Relaxed structures: P4/mmm TiAl(001) on F-43m ErNiSb(100)

5 cells of TiAl(001) on 2 of ErNiSb(100), with [2-10] along [001]; the film is strained by −0.4% and −0.4% in the plane and +0.6% along its normal. The learned potential PET-MAD placed the film on the substrate, for up to three pairs of terminations. DFT then relaxed up to 6 Å on each side of the interface, with the rest of the substrate held and the rest of the film rigid, and the same atoms of each slab alone.

The interface (15 Al, 16 Er, 16 Ni, 16 Sb and 15 Ti atoms), relaxed in r2SCAN+rVV10:
78
Lattice="4.4206 4.4206 0 -4.4206 4.4206 0 0 0 50.4" pbc="T T F"
Ni 0.001 6.634 7.185
Er -2.128 2.213 8.395
Er 2.125 2.214 8.395
Sb -0.003 4.434 8.365
Sb -0.002 8.832 8.363
Ni -2.21 4.424 9.98
Ni 2.21 4.423 9.98
Sb -2.205 2.211 11.547
Sb 2.2 2.211 11.547
Er -0.001 8.835 11.55
Er -0.002 4.428 11.55
Ni 0 2.21 13.135
Ni 0 6.631 13.135
Sb 0 0 14.698
Er -2.21 2.21 14.698
Er 2.21 2.21 14.698
Sb 0 4.421 14.698
Ni -2.21 4.421 16.261
Ni 2.21 4.421 16.261
Er 0 0 17.824
Sb -2.21 2.21 17.824
Sb 2.21 2.21 17.824
Er 0 4.421 17.824
Ni 0 2.21 19.387
Ni 0 6.631 19.387
Sb 0 0 20.95
Er -2.21 2.21 20.95
Er 2.21 2.21 20.95
Sb 0 4.421 20.95
Ni -2.21 4.421 22.512
Ni 2.21 4.421 22.512
Er 0 0 24.075
Sb -2.21 2.21 24.075
Sb 2.21 2.21 24.075
Er 0 4.421 24.075
Ni 0 2.21 25.638
Ni 0 6.631 25.638
Sb 0.002 0.005 27.187
Er -2.216 2.216 27.217
Sb -0.005 4.415 27.187
Er -2.206 6.625 27.218
Ni 2.208 4.421 28.702
Ni -2.213 4.421 28.768
Er 4.332 4.345 30.293
Er 0.083 4.495 30.293
Sb -2.218 2.269 30.38
Sb -2.21 6.572 30.382
Ni -0.005 2.21 31.706
Ti -0.007 6.63 32.903
Ti 1.746 3.076 33.177
Ti 2.661 5.766 33.176
Ti -0.873 3.976 33.311
Ti -3.563 4.865 33.312
Al -0.008 2.211 35.188
Al -2.695 3.064 35.162
Al 3.516 3.952 35.154
Al 0.89 4.889 35.154
Al -1.74 5.777 35.163
Ti 1.779 3.091 37.195
Ti -0.887 3.986 37.175
Ti -3.549 4.856 37.175
Ti 2.626 5.75 37.196
Ti -0.008 6.631 37.232
Al -0.008 2.21 39.216
Al -2.66 3.094 39.216
Al 3.529 3.978 39.216
Al 0.876 4.862 39.216
Al -1.776 5.747 39.216
Ti 1.761 3.095 41.265
Ti -0.891 3.979 41.265
Ti -3.543 4.863 41.265
Ti 2.645 5.747 41.265
Ti -0.007 6.631 41.265
Al -0.009 2.212 43.189
Al -2.662 3.096 43.189
Al 3.527 3.98 43.189
Al 0.875 4.864 43.189
Al -1.778 5.748 43.189

The slab of F-43m ErNiSb(100) alone (16 Er, 16 Ni and 16 Sb atoms), relaxed in r2SCAN+rVV10:
48
Lattice="4.4206 4.4206 0 -4.4206 4.4206 0 0 0 38.4" pbc="T T F"
Ni 0.001 6.634 6.996
Er -2.128 2.213 8.205
Er 2.125 2.214 8.205
Sb -0.003 4.434 8.176
Sb -0.002 8.832 8.173
Ni -2.21 4.424 9.79
Ni 2.21 4.423 9.791
Sb -2.205 2.211 11.358
Sb 2.2 2.211 11.358
Er -0.002 4.428 11.361
Er -0.001 8.835 11.361
Ni 0 2.21 12.946
Ni 0 6.631 12.946
Sb 0 0 14.508
Er -2.21 2.21 14.508
Er 2.21 2.21 14.508
Sb 0 4.421 14.508
Ni -2.21 4.421 16.071
Ni 2.21 4.421 16.071
Er 0 0 17.634
Sb -2.21 2.21 17.634
Sb 2.21 2.21 17.634
Er 0 4.421 17.634
Ni 0 2.21 19.197
Ni 0 6.631 19.197
Sb 0 0 20.76
Er -2.21 2.21 20.76
Er 2.21 2.21 20.76
Sb 0 4.421 20.76
Ni -2.21 4.421 22.323
Ni 2.21 4.421 22.323
Er 0 0 23.886
Sb -2.21 2.21 23.886
Sb 2.21 2.21 23.886
Er 0 4.421 23.886
Ni 0 2.21 25.449
Ni 0 6.631 25.449
Er -2.2 2.21 27.012
Er 2.199 2.21 27.012
Sb 0 4.429 27.004
Sb 0 8.832 27.004
Ni -2.21 4.42 28.536
Ni 2.21 4.42 28.536
Er 0 4.496 30.097
Er 0 8.766 30.098
Sb -2.2 6.631 30.171
Sb 2.199 6.631 30.171
Ni -0.001 2.209 31.255

The strained slab of P4/mmm TiAl(001) alone (15 Al and 15 Ti atoms), relaxed in r2SCAN+rVV10:
30
Lattice="4.4206 4.4206 0 -4.4206 4.4206 0 0 0 23.04" pbc="T T F"
Ti 1.758 3.093 6.514
Ti -0.895 3.978 6.514
Ti -3.546 4.862 6.514
Ti 2.642 5.746 6.514
Ti -0.011 6.63 6.514
Al -0.01 2.209 8.458
Al -2.663 3.093 8.458
Al 3.526 3.977 8.458
Al 0.874 4.861 8.458
Al -1.779 5.745 8.458
Ti 1.758 3.093 10.511
Ti -0.895 3.977 10.511
Ti -3.547 4.861 10.511
Ti 2.642 5.745 10.511
Ti -0.01 6.63 10.511
Al -0.01 2.209 12.522
Al -2.662 3.093 12.522
Al 3.527 3.977 12.522
Al 0.874 4.861 12.522
Al -1.778 5.745 12.522
Ti 1.759 3.093 14.572
Ti -0.893 3.977 14.572
Ti -3.546 4.862 14.572
Ti 2.643 5.746 14.572
Ti -0.009 6.63 14.572
Al -0.011 2.21 16.495
Al -2.664 3.095 16.495
Al 3.525 3.979 16.495
Al 0.873 4.863 16.495
Al -1.78 5.747 16.495

The interface (15 Al, 16 Er, 16 Ni, 16 Sb and 15 Ti atoms), relaxed in r2SCAN+rVV10:
78
Lattice="4.4206 4.4206 0 -4.4206 4.4206 0 0 0 50.4" pbc="T T F"
Ni 0.001 6.634 7.16
Sb -0.003 4.434 8.339
Sb -0.002 8.832 8.337
Er -2.128 2.213 8.369
Er 2.125 2.214 8.369
Ni -2.21 4.424 9.954
Ni 2.21 4.423 9.955
Sb -2.205 2.211 11.521
Sb 2.2 2.211 11.522
Er -0.002 4.428 11.525
Er -0.001 8.835 11.524
Ni 0 2.21 13.109
Ni 0 6.631 13.109
Sb 0 0 14.672
Er -2.21 2.21 14.672
Er 2.21 2.21 14.672
Sb 0 4.421 14.672
Ni -2.21 4.421 16.235
Ni 2.21 4.421 16.235
Er 0 0 17.798
Sb -2.21 2.21 17.798
Sb 2.21 2.21 17.798
Er 0 4.421 17.798
Ni 0 2.21 19.361
Ni 0 6.631 19.361
Sb 0 0 20.924
Er -2.21 2.21 20.924
Er 2.21 2.21 20.924
Sb 0 4.421 20.924
Ni -2.21 4.421 22.487
Ni 2.21 4.421 22.487
Er 0 0 24.05
Sb -2.21 2.21 24.05
Sb 2.21 2.21 24.05
Er 0 4.421 24.05
Ni 0 2.21 25.613
Ni 0 6.631 25.613
Er -2.202 2.213 27.16
Er 2.204 2.203 27.159
Sb 0.002 4.433 27.198
Sb 0.001 8.826 27.199
Ni 2.213 4.419 28.721
Ni -2.208 4.417 28.757
Sb -2.052 2.216 30.246
Sb 2.061 2.197 30.244
Er 0.056 4.642 30.386
Er -0.05 8.612 30.386
Ni 0.008 2.205 31.814
Al 1.776 3.103 33.146
Al 2.667 5.722 33.148
Al -0.887 3.982 33.21
Al -3.511 4.846 33.208
Al 0.012 6.624 33.156
Ti 0.012 2.203 35.085
Ti 3.514 3.929 35.135
Ti 0.931 4.897 35.135
Ti -2.657 3.102 35.165
Ti -1.74 5.725 35.165
Al 1.773 3.087 37.207
Al -0.863 3.966 37.209
Al -3.533 4.86 37.209
Al 2.672 5.739 37.207
Al 0.012 6.623 37.218
Ti 0.012 2.203 39.246
Ti -2.64 3.087 39.246
Ti 3.549 3.971 39.246
Ti 0.896 4.855 39.246
Ti -1.756 5.739 39.246
Al 1.779 3.089 41.271
Al -0.873 3.973 41.271
Al -3.525 4.857 41.271
Al 2.664 5.742 41.271
Al 0.011 6.626 41.271
Ti 0.008 2.201 43.201
Ti -2.644 3.086 43.201
Ti 3.545 3.97 43.201
Ti 0.892 4.854 43.201
Ti -1.76 5.738 43.201

The strained slab of P4/mmm TiAl(001) alone (15 Al and 15 Ti atoms), relaxed in r2SCAN+rVV10:
30
Lattice="4.4206 4.4206 0 -4.4206 4.4206 0 0 0 23.04" pbc="T T F"
Al 1.785 3.083 6.558
Al -0.867 3.967 6.557
Al -3.519 4.851 6.557
Al 2.669 5.735 6.557
Al 0.017 6.62 6.558
Ti 0.017 2.199 8.45
Ti -2.635 3.083 8.45
Ti 3.553 3.967 8.45
Ti 0.901 4.851 8.45
Ti -1.751 5.735 8.45
Al 1.786 3.083 10.526
Al -0.867 3.967 10.526
Al -3.519 4.851 10.526
Al 2.67 5.735 10.526
Al 0.017 6.619 10.526
Ti 0.018 2.199 12.541
Ti -2.635 3.083 12.541
Ti 3.554 3.967 12.541
Ti 0.902 4.851 12.541
Ti -1.75 5.735 12.541
Al 1.785 3.085 14.566
Al -0.867 3.969 14.566
Al -3.52 4.854 14.566
Al 2.669 5.738 14.566
Al 0.017 6.622 14.566
Ti 0.014 2.197 16.496
Ti -2.639 3.082 16.496
Ti 3.55 3.966 16.496
Ti 0.898 4.85 16.496
Ti -1.755 5.734 16.496
